Relaxed point defects in KLaSiO4 (Pnma)

Each is one defect in a periodic cell, named by the atoms that it adds and removes. Nearby atoms may have rearranged, and its site needn't be the most stable one. Unless it was free, the lattice is the bulk crystal's, which may come from another functional.

Si in place of one O atom (K16La16O63Si17, charge -2), loosely relaxed in r2SCAN:
112
Lattice="0 -6.8995 -11.0107 0 6.8995 -11.0107 11.8872 -6.8995 0" pbc="T T T"
K 0.196 -0.171 -21.751
O 4.355 -2.137 -20.683
La 9.351 -5.155 -19.306
K 6.098 -3.454 -19.238
La 2.587 -2.131 -19
O 0.246 -1.84 -18.608
O 9.814 -7.386 -18.34
O 7.497 -5.235 -17.805
O 4.082 -3.232 -17.399
O 6.241 -1.738 -17.114
O 3.761 -0.713 -17.139
K 0.115 0.228 -16.851
Si 4.702 -1.911 -16.6
La 8.451 -1.7 -16.526
La 3.476 -5.268 -16.361
K 0.032 -3.341 -16.426
Si 7.298 -5.201 -16.197
O 5.743 -5.215 -15.725
O 8.086 -6.471 -15.477
O 8.096 -3.908 -15.524
O 10.393 -8.438 -15.167
O 4.555 -2.037 -14.993
O 2.122 0.412 -14.857
O 2.168 3.002 -14.769
O 2.083 -3.963 -14.702
O 11.716 -5.151 -14.526
Si 1.412 1.696 -14.096
Si 1.252 -5.241 -14.042
La 9.487 -5.21 -13.888
K 5.814 0.047 -13.815
La 2.548 -1.733 -13.737
Si 10.584 -8.589 -13.565
K 5.984 -6.906 -13.638
K 6.074 -3.553 -13.562
Si 10.553 -1.606 -13.44
O 0.261 -1.854 -13.145
O 0.246 5.136 -13.085
O 9.676 -9.851 -12.971
O 9.728 -2.921 -12.854
O 9.927 -7.317 -12.732
O 9.874 -0.352 -12.597
O 1.583 1.625 -12.481
O 1.45 -5.345 -12.448
O 7.734 -5.284 -12.388
O 7.486 1.68 -12.378
O 3.862 -2.923 -12.057
O 3.872 3.794 -12.116
O 3.833 -0.393 -11.991
O 3.836 -7.46 -11.94
O 6.182 -8.701 -11.628
O 6.188 -1.65 -11.635
Si 4.584 -8.771 -11.252
Si 4.592 -1.675 -11.256
K 11.578 -10.617 -11.216
La 8.463 -8.61 -11.13
La 3.427 -5.109 -11.123
K 11.759 -3.649 -11.103
La 8.461 -1.699 -11.052
K 0.198 -0.308 -10.89
La 3.416 1.737 -10.936
Si 7.342 -5.21 -10.821
Si 7.283 1.711 -10.769
O 5.744 -5.15 -10.635
O 5.714 1.725 -10.344
O 8.087 -10.807 -10.085
O 8.067 -3.92 -10.076
O 8.005 -6.492 -10.011
O 8.043 0.443 -10.012
O 4.35 -1.731 -9.662
O 10.217 -8.672 -9.59
O 1.702 -3.457 -9.632
O 10.311 -1.866 -9.597
O 1.928 2.941 -9.418
O 2.147 0.42 -9.151
O 11.55 -11.939 -8.849
O 11.604 -5.328 -8.843
Si 2.749 -6.276 -8.614
Si 1.253 -4.656 -8.536
Si 1.312 1.688 -8.522
K 5.847 -6.99 -8.333
La 9.316 -5.185 -8.333
K 5.825 -3.561 -8.336
K 5.906 -0.02 -8.291
La 2.445 -1.829 -8.107
Si 10.473 -8.593 -7.989
Si 10.561 -1.811 -7.997
O 0.138 -1.492 -7.593
O 9.613 -7.346 -7.292
O 9.779 -9.888 -7.21
O 9.782 -3.058 -7.228
O 1.442 -4.013 -7.025
O 7.459 -5.183 -6.894
O 1.64 1.931 -6.945
O 3.899 -0.394 -6.491
O 3.973 -2.949 -6.449
O 6.256 -1.641 -6.152
La 3.335 -5.198 -5.775
K 11.766 -6.654 -5.654
Si 4.676 -1.654 -5.746
La 8.491 -1.704 -5.575
Si 7.189 -5.154 -5.297
K 11.848 -10.002 -5.25
O 5.606 -5.154 -4.938
O 7.979 -3.881 -4.57
O 7.938 -6.425 -4.523
O 4.429 -1.578 -4.141
O 10.27 -8.299 -4.013
O 1.955 0.371 -3.811
O 11.563 -5.133 -3.454
La 9.304 -5.223 -2.865
K 5.896 -3.469 -2.832
La 2.531 -1.746 -2.692

Si in place of one O atom (K16La16O63Si17, charge +3, atomic moments summing to 0.5 μB), loosely relaxed in r2SCAN:
112
Lattice="0 -6.8995 -11.0107 0 6.8995 -11.0107 11.8872 -6.8995 0" pbc="T T T"
Si 0.867 0.05 -19.912
La 9.165 -5.27 -19.377
K 6.058 -3.394 -19.292
La 2.733 -2.029 -19.105
O 0.222 -1.186 -18.851
O 9.659 -7.345 -18.299
O 7.449 -5.223 -17.876
O 3.815 -0.493 -17.455
O 3.974 -3.056 -17.434
O 6.22 -1.664 -17.163
Si 4.663 -1.712 -16.709
La 8.468 -1.739 -16.637
K 11.842 -6.834 -16.413
La 3.476 -5.211 -16.403
K 0.013 -3.434 -16.447
Si 7.283 -5.198 -16.257
K 11.884 -3.28 -16.15
O 5.716 -5.205 -15.816
O 8.062 -3.902 -15.584
O 8.066 -6.473 -15.543
O 10.2 -1.7 -15.161
O 10.315 -8.645 -15.135
O 4.427 -1.724 -15.118
O 2.108 -3.86 -14.789
O 2.128 0.457 -14.735
O 2.155 3.015 -14.673
O 11.673 -5.17 -14.349
Si 1.404 -5.127 -13.998
Si 1.374 1.727 -13.974
La 9.369 -5.198 -13.819
K 5.984 -3.478 -13.763
K 5.991 -0.01 -13.789
K 5.969 -6.916 -13.736
La 2.538 -1.712 -13.701
Si 10.445 -1.728 -13.567
Si 10.553 -8.636 -13.532
O 0.253 -1.706 -13.159
O 0.157 5.259 -13.24
O 9.59 -0.486 -12.887
O 9.82 -9.928 -12.794
O 9.77 -7.371 -12.806
O 9.786 -3.035 -12.807
O 1.718 -5.088 -12.406
O 1.595 1.719 -12.375
O 7.554 -5.199 -12.32
O 3.867 -3.058 -11.973
O 3.841 -0.487 -11.963
O 3.863 -7.289 -11.938
O 3.811 3.942 -11.929
O 6.193 -1.75 -11.713
O 6.179 -8.632 -11.625
Si 4.634 -1.764 -11.284
Si 4.604 -8.588 -11.227
La 8.459 -8.651 -11.127
K 11.837 -6.841 -11.086
K 0.104 -3.395 -11.148
La 8.422 -1.79 -11.136
La 3.449 1.71 -10.992
K 0.08 3.613 -11.029
La 3.489 -5.147 -10.899
Si 7.247 1.73 -10.819
Si 7.336 -5.205 -10.717
O 5.683 1.744 -10.37
O 5.747 -5.17 -10.323
O 8.04 -10.818 -10.068
O 7.99 0.423 -10.111
O 8.088 -6.501 -9.987
O 8.126 -3.94 -9.981
O 10.392 -8.771 -9.701
O 4.452 -1.791 -9.663
O 10.29 -1.539 -9.69
O 4.377 -8.556 -9.607
O 2.155 2.941 -9.258
O 2.122 -3.919 -9.155
O 2.075 0.387 -9.213
O 11.682 -5.149 -8.984
O 11.786 -12.276 -8.744
Si 1.344 1.698 -8.518
La 9.471 -5.257 -8.342
K 5.966 -0.023 -8.28
K 5.944 -6.84 -8.209
K 6.043 -3.473 -8.2
La 2.724 -1.622 -8.234
Si 10.565 -8.925 -8.118
Si 0.962 -4.241 -8.077
Si 10.468 -1.616 -8.101
O 0.257 -2.701 -7.881
O 9.621 -10.042 -7.392
O 10.036 -2.989 -7.357
O 10.266 -7.553 -7.299
O 7.646 -5.22 -6.887
O 1.569 1.768 -6.914
O 1.392 -4.818 -6.664
O 3.864 -2.99 -6.504
O 3.875 -0.442 -6.505
O 6.198 -1.723 -6.115
Si 4.618 -1.726 -5.734
La 8.456 -1.733 -5.544
La 3.432 -5.162 -5.414
K 0.041 0.011 -5.356
Si 7.314 -5.2 -5.299
O 5.719 -5.187 -4.965
O 8.063 -6.471 -4.559
O 8.041 -3.906 -4.555
O 4.33 -1.702 -4.145
O 2.143 0.475 -3.704
O 11.681 -5.177 -3.269
La 9.314 -5.148 -2.866
K 5.885 -3.448 -2.784
La 2.511 -1.693 -2.628
O 7.471 -5.123 -1.406
K 11.563 -6.497 -0.587

Si in place of one O atom (K16La16O63Si17, charge +1, atomic moments summing to 0.5 μB), loosely relaxed in r2SCAN:
112
Lattice="0 -6.8995 -11.0107 0 6.8995 -11.0107 11.8872 -6.8995 0" pbc="T T T"
Si 0.402 -0.582 -20.182
O 11.784 -5.825 -19.981
La 9.344 -5.181 -19.33
La 2.781 -1.719 -19.255
K 6.004 -3.456 -19.24
O 0.094 -1.491 -18.636
O 9.609 -7.298 -18.113
O 7.547 -5.169 -17.868
O 1.485 1.737 -17.826
O 3.921 -3.038 -17.483
O 3.852 -0.482 -17.41
O 6.217 -1.714 -17.154
Si 4.648 -1.755 -16.718
La 8.47 -1.746 -16.615
La 3.435 -5.187 -16.483
K 0.016 -0.029 -16.361
Si 7.293 -5.173 -16.261
O 5.711 -5.169 -15.891
O 8.027 -6.457 -15.508
O 8.063 -3.901 -15.54
O 10.276 -1.853 -15.165
O 10.318 -8.744 -15.089
O 4.428 -1.775 -15.118
O 2.057 -3.806 -14.896
O 2.149 0.47 -14.68
O 2.133 3.047 -14.714
O 11.688 -5.16 -14.369
Si 1.394 -5.063 -14.063
Si 1.386 1.767 -13.975
K 5.92 -6.846 -13.765
La 9.405 -5.168 -13.836
K 6.001 -3.446 -13.763
K 5.983 -0.008 -13.774
La 2.547 -1.728 -13.684
Si 10.488 -1.764 -13.569
Si 10.574 -8.67 -13.488
O 0.181 5.287 -13.202
O 0.267 -1.713 -13.099
O 9.609 -0.496 -12.942
O 9.781 -7.378 -12.815
O 9.851 -9.948 -12.71
O 9.828 -3.03 -12.736
O 1.719 -4.935 -12.479
O 7.572 -5.145 -12.369
O 1.607 1.796 -12.372
O 3.9 -7.299 -11.952
O 3.92 -2.988 -12.018
O 3.885 -0.422 -11.97
O 3.862 3.928 -11.97
O 6.24 -8.625 -11.775
O 6.233 -1.689 -11.643
Si 4.683 -8.604 -11.292
Si 4.643 -1.707 -11.26
La 8.476 -8.617 -11.092
K 11.861 -6.799 -11.062
La 8.461 -1.696 -11.119
K 0.115 3.608 -10.994
La 3.516 -5.114 -10.946
K 0.093 -3.361 -10.93
La 3.442 1.74 -10.913
Si 7.349 -5.128 -10.768
Si 7.298 1.746 -10.759
O 5.772 -5.091 -10.372
O 5.725 1.745 -10.344
O 8.079 -10.792 -10.011
O 8.08 -6.424 -10.033
O 8.141 -3.854 -10.044
O 8.057 0.456 -10.032
O 4.574 -8.625 -9.674
O 4.387 -1.773 -9.662
O 10.358 -8.591 -9.627
O 10.412 -1.287 -9.5
O 2.021 -4.085 -9.25
O 2.078 0.404 -9.232
O 2.183 2.973 -9.16
O 11.665 -5.106 -8.922
Si 1.354 1.699 -8.492
Si 1.654 -5.485 -8.405
La 9.404 -5.237 -8.335
K 5.938 -6.822 -8.225
K 5.977 -3.446 -8.225
La 2.515 -1.789 -8.202
K 5.935 -0.01 -8.25
Si 10.586 -8.634 -8.025
Si 10.343 -1.614 -7.889
O 0.271 -1.748 -7.611
O 9.842 -9.955 -7.346
O 9.822 -7.375 -7.269
O 9.69 -2.97 -7.334
O 7.558 -5.167 -6.871
O 1.533 1.671 -6.883
O 3.816 -3.012 -6.473
O 3.813 -0.463 -6.523
O 6.148 -1.724 -6.122
Si 4.56 -1.722 -5.746
K 11.867 -3.471 -5.588
K 0.039 -3.442 -5.481
La 3.418 -5.19 -5.438
La 8.363 -1.73 -5.429
K 0.038 -0.071 -5.427
Si 7.28 -5.207 -5.28
O 5.7 -5.224 -4.902
O 8.067 -6.47 -4.559
O 7.988 -3.916 -4.504
O 4.321 -1.685 -4.145
O 2.152 0.517 -3.703
O 11.669 -5.168 -3.333
La 9.323 -5.117 -2.88
K 5.844 -3.505 -2.774
La 2.509 -1.685 -2.623
O 7.532 -5.143 -1.35
K 11.595 -6.336 -0.732

Si in place of one O atom (K16La16O63Si17, charge -1, atomic moments summing to 0.5 μB), loosely relaxed in r2SCAN:
112
Lattice="0 -6.8995 -11.0107 0 6.8995 -11.0107 11.8872 -6.8995 0" pbc="T T T"
K 0.211 -0.195 -21.802
O 4.308 -2.164 -20.669
La 9.342 -5.167 -19.306
K 6.088 -3.458 -19.227
La 2.556 -2.256 -19.012
O 0.257 -1.827 -18.599
O 9.818 -7.386 -18.339
O 7.479 -5.257 -17.82
O 4.05 -3.184 -17.376
O 3.733 -0.646 -17.225
O 6.218 -1.692 -17.128
K 0.097 0.2 -16.797
Si 4.674 -1.833 -16.628
La 8.45 -1.689 -16.54
La 3.477 -5.26 -16.363
K 0.007 -3.348 -16.411
Si 7.286 -5.204 -16.211
O 5.729 -5.199 -15.736
O 8.088 -3.906 -15.555
O 8.06 -6.472 -15.476
O 10.373 -8.428 -15.167
O 4.514 -1.915 -15.021
O 2.12 0.422 -14.866
O 2.184 2.995 -14.769
O 2.099 -3.945 -14.704
O 11.709 -5.142 -14.509
Si 1.404 1.699 -14.093
Si 1.281 -5.221 -14.027
La 9.462 -5.204 -13.892
K 5.835 0.073 -13.771
La 2.532 -1.717 -13.732
Si 10.564 -8.575 -13.565
K 5.947 -6.865 -13.612
K 6.097 -3.471 -13.643
Si 10.553 -1.611 -13.459
O 0.246 -1.834 -13.151
O 0.248 5.127 -13.103
O 9.668 -9.841 -12.963
O 9.72 -2.919 -12.869
O 9.905 -7.303 -12.733
O 9.886 -0.354 -12.61
O 1.594 1.616 -12.484
O 1.507 -5.31 -12.431
O 7.698 -5.23 -12.393
O 3.897 -2.958 -12.091
O 3.885 3.809 -12.123
O 3.822 -0.426 -11.975
O 3.794 -7.442 -11.876
O 6.165 -8.662 -11.579
O 6.195 -1.651 -11.628
Si 4.603 -1.704 -11.264
K 11.584 -10.6 -11.227
Si 4.566 -8.76 -11.229
La 8.466 -8.608 -11.115
La 3.433 -5.034 -11.064
K 11.725 -3.677 -11.132
La 8.474 -1.698 -11.052
La 3.428 1.734 -10.962
K 0.175 -0.273 -10.922
Si 7.336 -5.184 -10.818
Si 7.286 1.718 -10.763
O 5.736 -5.139 -10.601
O 5.712 1.721 -10.352
O 8.078 -10.8 -10.065
O 8.064 -3.905 -10.059
O 8.016 -6.471 -10.028
O 8.045 0.446 -10.011
O 4.334 -1.806 -9.674
O 10.248 -8.68 -9.592
O 1.731 -3.525 -9.612
O 10.336 -1.858 -9.602
O 1.9 2.901 -9.471
O 2.153 0.389 -9.148
O 11.555 -11.995 -8.91
O 11.599 -5.367 -8.839
Si 2.789 -6.346 -8.623
Si 1.228 -4.715 -8.553
Si 1.305 1.658 -8.543
K 5.884 -7.012 -8.36
La 9.314 -5.19 -8.323
K 5.852 -3.559 -8.293
K 5.9 -0.046 -8.318
La 2.458 -1.824 -8.119
Si 10.493 -8.613 -7.989
Si 10.57 -1.807 -7.999
O 0.166 -1.558 -7.579
O 9.652 -7.357 -7.289
O 9.785 -9.905 -7.218
O 9.791 -3.057 -7.237
O 1.428 -4.229 -6.996
O 1.661 1.973 -6.982
O 7.452 -5.21 -6.879
O 3.883 -0.396 -6.499
O 3.932 -2.945 -6.44
O 6.237 -1.659 -6.164
La 3.378 -5.157 -5.67
Si 4.662 -1.651 -5.745
K 11.797 -6.667 -5.647
La 8.481 -1.698 -5.583
K 11.855 -10.025 -5.267
Si 7.205 -5.157 -5.279
O 5.62 -5.129 -4.899
O 8.005 -3.882 -4.575
O 7.94 -6.429 -4.502
O 4.424 -1.574 -4.14
O 10.276 -8.308 -4.034
O 1.987 0.391 -3.792
O 11.59 -5.131 -3.42
La 9.318 -5.218 -2.855
K 5.959 -3.405 -2.808
La 2.534 -1.735 -2.682
O 7.502 -5.198 -1.359

Si in place of one La atom (K16La15O64Si17, charge +1), loosely relaxed in r2SCAN:
112
Lattice="0 -6.8995 -11.0107 0 6.8995 -11.0107 11.8872 -6.8995 0" pbc="T T T"
O 4.328 -2.015 -20.681
La 9.495 -5.18 -19.402
K 6.002 -3.493 -19.201
La 2.538 -1.801 -19.231
O 0.268 -1.753 -18.65
O 9.83 -7.368 -18.369
O 7.692 -5.175 -17.875
O 3.765 -2.988 -17.469
O 3.741 -0.439 -17.511
O 6.113 -1.68 -17.171
Si 4.535 -1.685 -16.76
K 11.885 -6.805 -16.653
La 8.42 -1.716 -16.591
La 3.391 -5.161 -16.415
K 0.04 -3.403 -16.381
Si 7.301 -5.173 -16.295
O 5.686 -5.164 -16.038
O 7.993 -6.457 -15.51
O 7.985 -3.878 -15.517
O 4.302 -1.635 -15.158
O 10.3 -8.535 -15.107
O 10.272 -1.752 -15.106
O 1.982 0.392 -14.863
O 2.054 2.921 -14.786
O 2.26 -3.849 -14.507
O 11.563 -5.186 -14.387
Si 1.271 1.66 -14.047
La 9.245 -5.167 -13.789
K 5.74 -3.464 -13.825
K 5.671 -6.813 -13.681
La 2.462 -1.59 -13.655
K 5.951 0.001 -13.712
Si 1.707 -5.128 -13.625
Si 10.486 -8.556 -13.495
O 0.08 -5.143 -13.53
Si 10.518 -1.773 -13.501
O 0.22 5.083 -13.151
O 0.185 -1.671 -13.101
O 9.708 -9.849 -12.804
O 9.731 -3.035 -12.753
O 9.797 -0.475 -12.76
O 9.717 -7.295 -12.73
O 1.608 1.565 -12.46
O 7.212 -5.099 -12.372
O 2.366 -5.096 -12.081
O 3.708 -7.662 -12.007
O 3.904 3.617 -12.033
O 3.798 -0.59 -11.934
O 6.147 -8.735 -11.656
O 6.148 -1.78 -11.674
O 3.832 -3.163 -11.629
Si 4.557 -8.841 -11.283
K 11.863 -10.371 -11.155
K 0.288 -6.933 -11.184
Si 4.624 -1.774 -11.123
La 8.421 -1.758 -11.059
K 0.011 3.358 -11.074
La 8.361 -8.583 -11.048
K 11.876 -6.916 -10.98
La 3.433 1.636 -10.88
Si 6.837 -5.1 -10.803
Si 3.401 -4.655 -10.811
Si 7.326 1.701 -10.735
O 5.105 -5.058 -10.543
O 5.743 1.662 -10.354
O 7.53 -6.408 -10.052
O 8.089 -10.81 -10.017
O 7.606 -3.872 -10
O 8.112 0.429 -10.008
O 2.761 -5.992 -9.68
O 10.268 -8.553 -9.604
O 2.386 -3.718 -9.638
O 10.331 -1.85 -9.646
O 4.459 -1.589 -9.529
O 2.022 0.434 -9.165
O 2.018 2.978 -9.199
O 0.101 -5.22 -9.148
O 11.544 -5.195 -8.882
Si 1.679 -5.042 -8.812
Si 1.233 1.716 -8.457
K 5.574 -6.825 -8.365
La 9.216 -5.189 -8.389
K 6.031 0.046 -8.159
K 5.793 -3.526 -8.124
La 2.532 -1.651 -8.13
Si 10.542 -8.584 -8.002
Si 10.565 -1.796 -8.041
O 0.242 -1.691 -7.604
O 9.828 -9.912 -7.304
O 9.763 -7.321 -7.259
O 9.792 -3.052 -7.279
O 1.901 -5.02 -7.219
O 7.511 -5.23 -6.835
O 1.482 1.723 -6.846
O 3.818 -2.969 -6.441
O 3.831 -0.417 -6.415
O 6.185 -1.728 -6.136
Si 4.61 -1.711 -5.713
La 8.467 -1.717 -5.584
K 0.009 -3.455 -5.517
La 3.458 -5.159 -5.425
K 0.001 0.005 -5.36
Si 7.33 -5.199 -5.219
O 5.738 -5.175 -4.834
O 8.085 -6.469 -4.466
O 8.131 -3.92 -4.527
O 4.396 -1.758 -4.117
O 2.263 0.498 -3.495
K 6.045 -3.435 -2.775
La 9.44 -5.19 -2.704
La 2.535 -1.843 -2.667
O 7.589 -5.21 -1.331
